Relaxed point defects in Ag2HgGeTe3Se (Cm)

Each is one defect in a periodic cell, named by the atoms that it adds and removes. Nearby atoms may have rearranged, and its site needn't be the most stable one. Unless it was free, the lattice is the bulk crystal's, which may come from another functional.

Hg in place of one Te atom (Ag12Ge6Hg7Se6Te17, charge -1, atomic moments summing to 0.7 μB), loosely relaxed in r2SCAN+rVV10:
48
Lattice="-4.332 -8.8299 6.1413 4.332 -8.8299 -6.1413 8.8896 -4.4149 6.1613" pbc="T T T"
Se 4.212 -8.896 -4.466
Ge 2.247 -8.804 -3.159
Hg 2.536 -13.123 -3.042
Te 6.57 -10.83 -1.851
Te 2.213 -10.813 -1.476
Te 2.151 -6.755 -1.532
Ag 8.644 -10.904 -0.099
Ag 4.575 -11.245 0.012
Ag 4.388 -6.315 0.073
Ag 3.992 -15.48 0.244
Te 0.299 -13.229 1.396
Te 9.056 -13.221 1.375
Te 4.638 -8.808 1.398
Te 0.394 -4.49 1.376
Se 4.327 -13.301 1.605
Se -0.006 -8.873 1.623
Se 8.751 -8.884 1.583
Se 4.421 -4.353 1.777
Hg 2.755 -17.248 2.144
Ge 6.945 -17.735 2.751
Ge -2.005 -8.818 2.903
Ge 6.781 -8.824 2.929
Hg -2.009 -13.261 3.009
Hg 6.8 -13.332 3.057
Ge 2.38 -13.212 3.063
Ge 2.395 -4.273 3.083
Hg 2.458 -8.63 3.205
Te 6.595 -15.72 4.483
Te 2.193 -15.378 4.472
Te -2.407 -10.867 4.497
Te 6.57 -10.895 4.508
Te -2.293 -6.761 4.486
Te 6.534 -6.776 4.534
Te 6.693 -19.666 4.579
Te 2.121 -11.061 4.679
Te 2.031 -6.338 4.768
Ag -0.283 -11.607 5.968
Ag 4.346 -15.667 6.124
Ag 8.738 -15.302 6.11
Ag 8.722 -11.284 6.142
Ag 4.382 -10.82 6.214
Ag 4.301 -6.833 6.219
Ag 8.777 -20.074 6.312
Ag 8.612 -6.552 6.297
Hg 0.823 -9.141 6.887
Te 4.814 -13.279 7.422
Se 4.764 -8.814 7.805
Hg 2.726 -13.191 9.308

Hg in place of one Ag atom (Ag11Ge6Hg7Se6Te18, charge +1), relaxed in r2SCAN+rVV10:
48
Lattice="-4.332 -8.8299 6.1413 4.332 -8.8299 -6.1413 8.8896 -4.4149 6.1613" pbc="T T T"
Se 4.348 -8.831 -4.5
Ge 2.317 -8.8 -3.228
Te 6.486 -11.185 -1.615
Te 2.099 -10.85 -1.622
Te 2.072 -6.788 -1.589
Ag 4.229 -11.236 0.024
Ag 4.225 -6.427 0.033
Ag 4.272 -15.263 0.077
Ag 8.613 -10.857 0.052
Te 9.158 -13.27 1.293
Te 0.322 -13.177 1.344
Te 4.772 -8.832 1.298
Te 0.372 -4.418 1.279
Se 4.423 -13.236 1.64
Se 0.012 -8.85 1.635
Se 8.822 -8.83 1.631
Se 4.418 -4.413 1.631
Ge 6.871 -17.633 2.92
Ge 2.452 -13.259 2.946
Ge -1.991 -8.851 2.895
Ge 6.838 -8.829 2.934
Ge 2.433 -4.411 2.931
Hg -1.825 -4.347 3.004
Hg 2.69 -17.654 3.114
Hg -1.899 -13.255 3.096
Hg 7.007 -13.227 3.092
Hg 2.608 -8.832 3.07
Te 6.504 -19.749 4.464
Te 6.545 -15.608 4.527
Te 2.146 -15.307 4.528
Te 2.135 -11.2 4.516
Te -2.259 -10.86 4.531
Te 6.569 -10.869 4.541
Te -2.153 -6.765 4.497
Te 2.154 -6.466 4.517
Te 6.557 -6.794 4.556
Hg 8.707 -20.032 6.122
Ag 8.699 -15.22 6.117
Ag 4.283 -10.837 6.127
Ag 4.286 -15.655 6.167
Ag -0.119 -11.254 6.151
Ag 8.693 -11.257 6.195
Ag 4.284 -6.852 6.158
Ag 8.708 -6.42 6.169
Te 4.835 -13.233 7.422
Te 0.469 -8.863 7.436
Se 4.518 -8.855 7.768
Hg 2.666 -13.336 9.158

Hg in place of one Ge atom (Ag12Ge5Hg7Se6Te18, charge -2), loosely relaxed in r2SCAN+rVV10:
48
Lattice="-4.332 -8.8299 6.1413 4.332 -8.8299 -6.1413 8.8896 -4.4149 6.1613" pbc="T T T"
Se 4.54 -8.821 -4.783
Hg 2.405 -8.798 -3.281
Hg 2.597 -13.12 -2.964
Te 6.45 -11.127 -1.662
Te 2.109 -10.926 -1.457
Te 2.089 -6.716 -1.43
Ag 4.241 -15.273 -0.013
Ag 8.566 -10.802 0.009
Ag 4.275 -11.337 0.098
Ag 4.282 -6.366 0.101
Te 9.007 -13.247 1.183
Te 4.776 -8.847 1.275
Te 0.353 -4.42 1.325
Te 0.312 -13.27 1.359
Se -0.01 -8.846 1.553
Se 4.413 -13.34 1.701
Se 8.827 -8.842 1.688
Se 4.46 -4.347 1.694
Hg 2.428 -17.643 2.818
Ge 6.847 -17.635 2.944
Ge 2.396 -13.289 2.943
Ge -1.959 -8.83 2.898
Ge 6.819 -8.829 2.944
Ge 2.429 -4.362 2.927
Hg 7.025 -13.257 3.039
Hg 2.546 -8.837 2.978
Hg -1.789 -13.338 3.2
Te -2.204 -6.764 4.446
Te 2.152 -15.341 4.529
Te 2.164 -11.195 4.511
Te -2.219 -10.868 4.481
Te 6.525 -10.887 4.527
Te 2.148 -6.472 4.455
Te 6.554 -19.656 4.576
Te 6.541 -15.598 4.554
Te 6.549 -6.788 4.562
Ag 8.783 -19.993 6.074
Ag -0.096 -11.229 6.143
Ag 8.753 -6.505 6.11
Ag 4.274 -15.686 6.189
Ag 8.689 -15.325 6.175
Ag 8.647 -11.206 6.173
Ag 4.282 -10.838 6.189
Ag 4.248 -6.876 6.156
Te 0.465 -8.829 7.432
Te 4.804 -13.263 7.48
Se 4.517 -8.84 7.82
Hg 2.671 -13.207 9.311

Hg in place of one Ge atom (Ag12Ge5Hg7Se6Te18, charge -1, atomic moments summing to 0.7 μB), loosely relaxed in r2SCAN+rVV10:
48
Lattice="-4.332 -8.8299 6.1413 4.332 -8.8299 -6.1413 8.8896 -4.4149 6.1613" pbc="T T T"
Se 4.547 -8.812 -4.753
Hg 2.376 -8.801 -3.302
Hg 2.605 -13.132 -2.976
Te 6.44 -11.133 -1.671
Te 2.097 -10.929 -1.457
Te 2.09 -6.724 -1.421
Ag 4.242 -15.268 -0.008
Ag 8.55 -10.8 0
Ag 4.26 -11.332 0.089
Ag 4.275 -6.377 0.111
Te 8.994 -13.246 1.178
Te 4.782 -8.855 1.27
Te 0.347 -4.401 1.299
Te 0.316 -13.289 1.352
Se -0.012 -8.853 1.562
Se 4.423 -13.328 1.69
Se 8.838 -8.852 1.682
Se 4.466 -4.352 1.684
Hg 2.463 -17.638 2.854
Ge 6.846 -17.632 2.941
Ge 2.413 -13.279 2.943
Ge -1.974 -8.829 2.883
Ge 6.827 -8.837 2.941
Ge 2.433 -4.372 2.915
Hg 2.559 -8.842 2.987
Hg 7.026 -13.25 3.052
Hg -1.788 -13.333 3.196
Te 2.15 -15.334 4.53
Te 2.172 -11.193 4.516
Te -2.214 -10.866 4.483
Te 6.53 -10.89 4.534
Te -2.204 -6.765 4.452
Te 2.143 -6.475 4.451
Te 6.546 -19.66 4.576
Te 6.543 -15.595 4.554
Te 6.546 -6.792 4.563
Ag 8.776 -20.011 6.07
Ag -0.09 -11.225 6.147
Ag 8.751 -6.467 6.104
Ag 4.275 -15.691 6.189
Ag 8.685 -15.337 6.189
Ag 8.649 -11.207 6.191
Ag 4.287 -10.827 6.202
Ag 4.241 -6.877 6.15
Te 0.466 -8.825 7.427
Te 4.791 -13.263 7.473
Se 4.523 -8.826 7.824
Hg 2.674 -13.212 9.318

Ge in place of one Se atom (Ag12Ge7Hg6Se5Te18, charge -2), loosely relaxed in r2SCAN+rVV10:
48
Lattice="-4.332 -8.8299 6.1413 4.332 -8.8299 -6.1413 8.8896 -4.4149 6.1613" pbc="T T T"
Ge 4.202 -8.775 -5.039
Hg 6.288 -8.956 -3.599
Ge 2.482 -8.823 -3.331
Te 6.584 -11.184 -1.638
Te 2.112 -10.836 -1.631
Te 2.057 -6.82 -1.624
Ag 4.303 -11.283 -0.063
Ag 4.273 -6.417 -0.074
Ag 4.247 -15.267 -0.009
Ag 8.701 -10.828 0.031
Ag -0.044 -2.22 0.209
Te 0.398 -13.016 1.33
Te 4.692 -8.853 1.258
Te 4.66 -17.625 1.371
Te 9.101 -13.214 1.408
Te 0.433 -4.624 1.358
Se 4.41 -13.246 1.632
Se 4.476 -4.459 1.643
Se 0.025 -8.828 1.707
Se 8.813 -8.839 1.684
Ge 6.802 -17.622 2.877
Ge 6.771 -8.811 2.91
Ge 2.444 -13.263 2.972
Ge -1.981 -8.845 2.965
Ge 2.503 -4.429 2.977
Hg -1.769 -13.316 3.093
Hg 6.934 -13.245 3.132
Hg 2.638 -8.859 3.141
Hg -1.773 -4.373 3.098
Te 2.171 -15.382 4.425
Te 6.649 -19.638 4.538
Te -2.229 -10.93 4.535
Te -2.266 -6.76 4.528
Te 6.495 -15.627 4.573
Te 2.189 -11.211 4.599
Te 6.489 -10.846 4.553
Te 6.734 -6.824 4.623
Te 2.236 -6.478 4.58
Ag 8.692 -15.065 6.042
Ag 8.651 -11.387 6.088
Ag 4.194 -15.689 6.199
Ag -0.09 -11.205 6.231
Ag 4.426 -6.764 6.173
Ag 8.738 -19.778 6.279
Ag 4.292 -10.843 6.295
Te 4.832 -13.288 7.493
Se 4.533 -8.78 7.818
Hg 2.667 -13.242 9.325

Ge in place of one Se atom (Ag12Ge7Hg6Se5Te18, charge -1, atomic moments summing to 0.6 μB), loosely relaxed in r2SCAN+rVV10:
48
Lattice="-4.332 -8.8299 6.1413 4.332 -8.8299 -6.1413 8.8896 -4.4149 6.1613" pbc="T T T"
Ge 4.302 -8.826 -4.907
Hg 6.351 -8.894 -3.45
Ge 2.457 -8.818 -3.289
Hg 2.484 -13.157 -3.045
Te 6.578 -11.186 -1.604
Te 2.067 -10.823 -1.599
Te 2.045 -6.824 -1.588
Ag 4.267 -11.28 -0.084
Ag 4.261 -6.451 -0.054
Ag 4.287 -15.269 0.054
Ag 8.682 -10.868 0.081
Te 4.742 -8.87 1.265
Te 4.669 -17.617 1.423
Te 0.341 -13.251 1.358
Te 9.116 -13.25 1.406
Te 0.37 -4.411 1.36
Se 4.406 -13.22 1.635
Se 0.032 -8.824 1.632
Se 4.437 -4.465 1.615
Se 8.825 -8.839 1.676
Ge 6.821 -17.626 2.906
Ge -1.961 -8.816 2.914
Ge 6.797 -8.835 2.913
Ge 2.44 -13.267 2.973
Ge 2.478 -4.4 2.963
Hg -1.854 -13.31 3.133
Hg 6.924 -13.247 3.124
Hg 2.634 -8.84 3.099
Te 6.576 -19.677 4.519
Te 2.197 -15.343 4.497
Te -2.125 -10.87 4.524
Te -2.173 -6.755 4.509
Te 6.596 -6.801 4.547
Te 2.195 -6.47 4.533
Te 6.565 -15.626 4.586
Te 2.173 -11.193 4.553
Te 6.546 -10.849 4.565
Ag 8.769 -19.953 6.076
Ag 8.819 -6.533 6.081
Ag 4.272 -15.687 6.191
Ag 8.71 -15.271 6.215
Ag 8.683 -11.21 6.218
Ag 4.303 -10.852 6.221
Ag 4.342 -6.781 6.181
Ag -0.024 -11.179 6.277
Te 4.834 -13.272 7.475
Se 4.513 -8.813 7.789
Hg 2.641 -13.238 9.24

Ge in place of one Te atom (Ag12Ge7Hg6Se6Te17, charge -2), loosely relaxed in r2SCAN+rVV10:
48
Lattice="-4.332 -8.8299 6.1413 4.332 -8.8299 -6.1413 8.8896 -4.4149 6.1613" pbc="T T T"
Se 4.284 -8.823 -4.468
Te 6.509 -11.092 -1.711
Te 2.097 -10.866 -1.6
Te 2.054 -6.786 -1.61
Ag 4.349 -6.441 -0.151
Ag 8.674 -10.849 -0.076
Ag 4.31 -11.128 -0.011
Ag 4.212 -15.313 0.254
Te 0.34 -13.255 1.343
Te 9.086 -13.239 1.307
Te 4.639 -8.773 1.434
Te 0.336 -4.404 1.35
Se 4.393 -13.164 1.622
Se 8.765 -8.839 1.597
Se 4.389 -4.449 1.556
Se -0.017 -8.846 1.669
Hg 3.064 -17.822 2.563
Ge 6.733 -17.643 2.679
Ge 11.167 -13.246 2.921
Ge 6.801 -8.836 2.937
Hg -1.886 -13.231 3.038
Ge 2.435 -13.233 3.015
Ge -2.008 -8.834 2.963
Hg -1.901 -4.44 3.05
Ge 2.453 -4.406 2.966
Hg 6.887 -13.317 3.062
Hg 2.541 -8.87 3.331
Te 2.221 -15.453 4.35
Te 6.622 -19.643 4.459
Te 6.604 -15.674 4.503
Te 6.566 -10.899 4.532
Te 6.59 -6.766 4.525
Te -2.206 -10.883 4.582
Te -2.21 -6.798 4.6
Te 2.086 -6.398 4.63
Te 2.019 -11.238 4.735
Ag 4.297 -15.651 6.087
Ag 4.321 -6.859 6.14
Ag 8.692 -20.078 6.193
Ag 8.719 -15.265 6.181
Ag 8.689 -11.233 6.226
Ag 4.302 -10.841 6.164
Ag 8.715 -6.4 6.19
Ag -0.165 -10.998 6.508
Ge 0.708 -8.739 7.028
Te 4.817 -13.28 7.473
Se 4.575 -8.838 7.785
Hg 2.557 -13.189 9.175

Ge in place of one Te atom (Ag12Ge7Hg6Se6Te17, charge -1, atomic moments summing to 0.6 μB), loosely relaxed in r2SCAN+rVV10:
48
Lattice="-4.332 -8.8299 6.1413 4.332 -8.8299 -6.1413 8.8896 -4.4149 6.1613" pbc="T T T"
Se 4.327 -8.823 -4.434
Ge 2.327 -8.818 -3.206
Te 6.46 -11.094 -1.679
Te 2.092 -10.856 -1.569
Te 2.098 -6.775 -1.569
Ag 8.624 -10.855 -0.055
Ag 4.158 -15.272 0.047
Ag 4.33 -6.391 0.002
Ag 4.265 -11.246 0.064
Te 0.358 -13.266 1.319
Te 9.151 -13.226 1.318
Te 0.356 -4.409 1.316
Te 4.698 -8.813 1.372
Se -0.001 -8.834 1.649
Se 8.801 -8.845 1.605
Se 4.406 -4.354 1.62
Se 4.399 -13.285 1.663
Hg 3.094 -17.804 2.717
Ge 6.746 -17.641 2.705
Ge -2.004 -8.819 2.914
Ge 6.834 -8.824 2.934
Ge 2.412 -13.296 3.001
Ge 2.432 -4.367 2.966
Hg -1.846 -13.261 3.055
Hg 7.015 -13.295 3.13
Hg -1.82 -4.377 3.074
Hg 2.574 -8.852 3.217
Te 2.165 -15.455 4.405
Te 6.577 -19.645 4.467
Te 6.578 -15.671 4.506
Te -2.298 -10.872 4.512
Te 6.546 -10.884 4.526
Te -2.3 -6.776 4.53
Te 6.556 -6.756 4.524
Te 2.081 -11.226 4.625
Te 2.136 -6.428 4.579
Ag 4.268 -15.66 6.107
Ag 8.638 -20.115 6.201
Ag 8.686 -15.275 6.198
Ag 8.689 -11.238 6.181
Ag 4.283 -10.809 6.175
Ag 4.306 -6.839 6.185
Ag 8.661 -6.376 6.219
Ag -0.222 -11.093 6.266
Ge 0.612 -8.76 7.096
Te 4.829 -13.261 7.425
Se 4.582 -8.827 7.806
Hg 2.678 -13.192 9.226

Ge in place of one Ag atom (Ag11Ge7Hg6Se6Te18, charge +3), relaxed in r2SCAN+rVV10:
48
Lattice="-4.332 -8.8299 6.1413 4.332 -8.8299 -6.1413 8.8896 -4.4149 6.1613" pbc="T T T"
Se 4.299 -8.58 -4.667
Te 6.565 -11.165 -1.6
Te 2.202 -10.72 -1.618
Te 2.093 -6.705 -1.548
Ag 4.322 -11.274 0.023
Ag 8.738 -10.915 0.021
Ag 4.248 -6.461 0.122
Ag 4.294 -15.409 0.198
Te 9.091 -13.317 1.29
Te 0.218 -13.232 1.322
Te 4.767 -8.878 1.326
Te 0.343 -4.347 1.33
Se 8.743 -8.803 1.526
Se 4.43 -13.284 1.616
Se -0.069 -8.827 1.679
Se 4.412 -4.43 1.689
Ge 2.478 -13.347 2.917
Ge 11.113 -13.072 2.914
Hg -1.954 -4.132 2.89
Ge 6.988 -17.622 2.976
Ge 6.822 -8.858 2.952
Hg 11.006 -8.846 3.034
Ge 2.412 -4.415 2.98
Hg 6.971 -13.248 3.114
Hg 2.592 -8.82 3.06
Hg 2.924 -17.651 3.187
Te 2.024 -11.26 4.397
Te 2.106 -15.362 4.516
Te -2.253 -10.904 4.528
Te 2.087 -6.495 4.537
Te 6.708 -19.805 4.564
Te 6.556 -15.615 4.568
Te 6.634 -10.895 4.56
Te 6.565 -6.879 4.639
Te -2.161 -6.727 4.597
Ag 4.232 -10.78 5.881
Ge 8.854 -19.919 6.106
Ag 8.755 -15.173 6.097
Ag 4.225 -6.92 6.144
Ag 4.264 -15.515 6.181
Ag -0.125 -11.341 6.153
Ag 8.77 -6.326 6.173
Ag 8.744 -11.199 6.26
Te 4.744 -13.114 7.414
Te 0.629 -9.007 7.462
Se 4.566 -8.941 7.72
Hg 2.611 -13.565 9.107
Ge 6.789 -13.307 9.06

Ge in place of one Ag atom (Ag11Ge7Hg6Se6Te18, charge +1), loosely relaxed in r2SCAN+rVV10:
48
Lattice="-4.332 -8.8299 6.1413 4.332 -8.8299 -6.1413 8.8896 -4.4149 6.1613" pbc="T T T"
Se 4.264 -8.993 -4.512
Te 2.084 -10.894 -1.605
Te 2.083 -6.804 -1.575
Te 6.526 -11.266 -1.491
Ag 8.886 -10.832 -0.173
Ag 4.031 -15.199 -0.145
Ag 4.211 -11.21 0.06
Ag 4.251 -6.36 0.053
Ge 1.518 -15.867 1.192
Te 0.299 -13.339 1.263
Te 9.101 -13.192 1.308
Te 4.743 -8.8 1.293
Te 0.324 -4.412 1.256
Se 8.771 -8.834 1.542
Se 4.372 -13.271 1.591
Se -0.03 -8.924 1.608
Se 4.422 -4.382 1.702
Ge 6.904 -17.647 2.945
Ge 2.415 -13.132 2.923
Ge 6.823 -8.79 2.913
Ge 2.388 -4.397 2.903
Hg -1.915 -4.346 2.916
Hg -2.029 -13.316 3
Ge 11.135 -13.244 2.95
Hg 6.949 -13.207 3.089
Hg 2.569 -8.799 3.053
Hg 2.973 -17.858 3.278
Te 2.053 -15.306 4.364
Te -2.5 -6.805 4.392
Te 6.47 -15.584 4.496
Te -2.17 -10.933 4.496
Te 6.585 -10.831 4.532
Te 6.485 -6.725 4.486
Te 2.059 -6.443 4.503
Te 2.169 -11.147 4.567
Te 6.969 -19.561 4.71
Ag 8.643 -15.267 6.049
Ag 8.719 -6.469 5.973
Ag 4.146 -15.66 6.075
Ag 4.214 -6.724 6.124
Ag 8.696 -11.289 6.206
Ag -0.074 -11.209 6.239
Ag 4.356 -10.849 6.182
Te 4.754 -13.299 7.415
Te 0.533 -8.766 7.412
Se 4.503 -8.76 7.695
Ge 6.845 -13.316 9.025
Hg 2.716 -13.097 9.364

Ge in place of one Ag atom (Ag11Ge7Hg6Se6Te18, charge +2, atomic moments summing to 0.7 μB), loosely relaxed in r2SCAN+rVV10:
48
Lattice="-4.332 -8.8299 6.1413 4.332 -8.8299 -6.1413 8.8896 -4.4149 6.1613" pbc="T T T"
Se 4.363 -8.784 -4.416
Ge 2.287 -8.794 -3.173
Te 6.553 -11.192 -1.582
Te 2.122 -10.845 -1.555
Te 2.065 -6.77 -1.548
Ag 4.29 -11.271 0.031
Ag 4.19 -15.329 0.089
Ag 8.722 -10.891 0.063
Ag 4.22 -6.452 0.085
Te 9.171 -13.302 1.31
Te 0.269 -13.24 1.291
Te 4.765 -8.862 1.313
Te 0.396 -4.354 1.272
Se 4.421 -13.29 1.628
Se -0.023 -8.848 1.639
Se 8.794 -8.803 1.578
Se 4.432 -4.425 1.663
Ge 6.923 -17.596 2.883
Ge 2.451 -13.319 2.921
Ge 6.839 -8.828 2.936
Hg -1.836 -4.234 2.919
Ge 2.442 -4.418 2.954
Hg -2.016 -13.269 3.064
Hg 7.004 -13.225 3.094
Hg 2.585 -8.824 3.059
Hg 2.856 -17.671 3.211
Te 2.08 -11.232 4.441
Te 6.616 -19.709 4.491
Te 6.518 -15.601 4.509
Te 2.108 -15.35 4.509
Te -2.264 -10.864 4.521
Te 6.594 -10.867 4.544
Te -2.213 -6.715 4.488
Te 2.086 -6.484 4.515
Te 6.56 -6.807 4.587
Ag 4.248 -10.812 6.009
Ag 8.67 -15.223 6.102
Ag -0.132 -11.312 6.138
Ag 4.236 -6.852 6.117
Ge 8.829 -20.057 6.157
Ag 4.249 -15.585 6.163
Ag 8.719 -6.289 6.18
Ag 8.689 -11.211 6.252
Te 4.797 -13.177 7.403
Te 0.512 -8.915 7.428
Se 4.55 -8.866 7.709
Ge 6.848 -13.271 9.042
Hg 2.679 -13.38 9.18
